Relaxed surfaces of KErS2 (R-3m)

Miller indices refer to the conventional cell with roughly a = 4.0 Å, c = 21.9 Å. A slab's termination, or an adsorbate's site, needn't be the most stable one. Unless it was free, the lattice is the bulk crystal's, which may come from another functional.

A (10-14) slab (5 Er, 5 K and 10 S atoms), relaxed in r2SCAN:
20
Lattice="3.9958 0 0 0 8.6418 0 0 0 27.6481" pbc="T T F"
K 1.998 3.06 7.749
S 0 5.591 7.782
S 0 0.557 8.151
Er 1.998 7.307 8.197
S 1.998 7.412 10.793
Er 0 0.669 10.881
K 0 4.914 10.88
S 1.998 2.491 11.069
S 0 0.625 13.621
Er 1.998 2.473 13.824
K 1.998 6.794 13.824
S 0 4.322 14.027
S 1.998 2.456 16.579
K 0 0.032 16.768
Er 0 4.278 16.767
S 1.998 6.176 16.855
S 0 4.39 19.497
Er 1.998 6.282 19.451
K 1.998 1.886 19.899
S 0 7.997 19.866

A (10-17) slab (14 Er, 14 K and 28 S atoms), relaxed in r2SCAN:
56
Lattice="7.9916 0 0 -1.9979 10.8898 0 0 0 31.8136" pbc="T T F"
K 5.993 10.459 7.742
S -0.014 8.423 8.663
S 4.009 8.422 8.663
Er 1.996 6.681 9.202
S 0.009 4.875 9.266
S 3.987 4.896 9.284
Er 5.996 6.649 9.252
K 2.036 2.591 10.04
K 5.954 2.59 10.038
S -0.001 0.269 10.851
S 3.996 0.262 10.929
Er 0.015 9.339 11.222
Er 3.981 9.338 11.222
S 1.996 7.488 11.675
S 5.996 7.495 11.707
K 0.003 5.118 12.457
K 3.993 5.127 12.464
S 1.997 2.821 13.26
S 5.994 2.822 13.257
Er -0.001 0.99 13.551
Er 3.996 0.98 13.556
S -0.01 10.039 13.865
S 4.005 10.037 13.867
K 1.995 7.716 14.787
K 5.996 7.715 14.794
S 0.001 5.381 15.624
S 3.995 5.379 15.611
Er 1.999 3.534 15.908
Er 5.992 3.537 15.906
S -0.001 1.69 16.19
S 3.997 1.692 16.202
K -0.002 10.245 17.019
K 3.998 10.245 17.027
S 1.989 7.924 17.946
S 6.004 7.922 17.948
Er 0.001 6.081 18.263
Er 3.995 6.091 18.258
S 1.998 4.249 18.556
S 5.994 4.25 18.554
K 3.999 1.944 19.349
K -0.003 1.953 19.357
S -0.002 10.466 20.107
S 3.998 10.473 20.139
Er 2.013 8.623 20.591
Er 5.979 8.621 20.591
S 3.995 6.809 20.885
S 0.001 6.802 20.963
K 2.038 4.481 21.776
K 5.955 4.48 21.773
S -0.009 2.196 22.548
S 4.005 2.175 22.53
Er 1.996 0.422 22.562
Er 5.996 0.39 22.612
S 1.984 9.539 23.151
S 6.007 9.538 23.151
K 0 7.502 24.071

A (0001) slab (4 Er, 4 K and 8 S atoms), relaxed in r2SCAN:
16
Lattice="3.9958 0 0 0 6.921 0 0 0 30.1739" pbc="T T F"
K 0 0.014 8.132
S 0 2.305 9.979
S 1.998 5.768 9.955
Er 1.998 1.176 11.449
Er 0 4.588 11.419
S 1.998 3.474 12.901
S 0 6.905 12.899
K 0 2.3 15.091
K 1.998 5.774 15.083
S 1.998 1.17 17.275
S 0 4.6 17.273
Er 0 6.899 18.725
Er 1.998 3.486 18.755
S 0 2.306 20.219
S 1.998 5.77 20.195
K 1.998 1.139 22.042

A (10-11) slab (10 Er, 10 K and 20 S atoms), relaxed in r2SCAN:
40
Lattice="7.6625 0 0 2.0837 7.7152 0 0 0 32.6508" pbc="T T F"
K 2.381 7.649 7.638
S 2.903 1.257 8.541
S 3.914 5.182 8.568
Er 4.654 2.898 9.637
Er 5.74 6.713 9.673
S 5.907 0.489 10.319
S 6.875 4.334 10.393
K 0.993 1.852 11.046
K 1.997 5.619 11.062
S 3.765 3.109 12.076
S 4.814 6.991 12.085
Er 4.905 0.747 12.908
Er 5.923 4.607 12.916
S 6.97 2.259 13.808
S 8.01 6.113 13.808
K 2.068 3.578 14.635
K 3.112 7.44 14.623
S 3.833 1.035 15.405
S 4.863 4.894 15.422
Er 5.915 2.541 16.325
Er 6.957 6.399 16.325
S 6.967 0.188 17.229
S 7.997 4.048 17.246
K 2.099 1.505 18.016
K 3.14 5.358 18.028
S 4.86 2.824 18.842
S 5.904 6.686 18.843
Er 5.907 0.476 19.735
Er 6.925 4.336 19.743
S 8.065 1.974 20.574
S 9.099 5.807 20.565
K 3.174 3.231 21.605
K 4.254 7.18 21.588
S 4.955 0.749 22.258
S 5.923 4.594 22.332
Er 7.176 2.185 23.014
Er 8.174 6.085 22.978
S 1.265 3.826 24.109
S 2.338 7.617 24.083
K 3.87 5.149 25.013
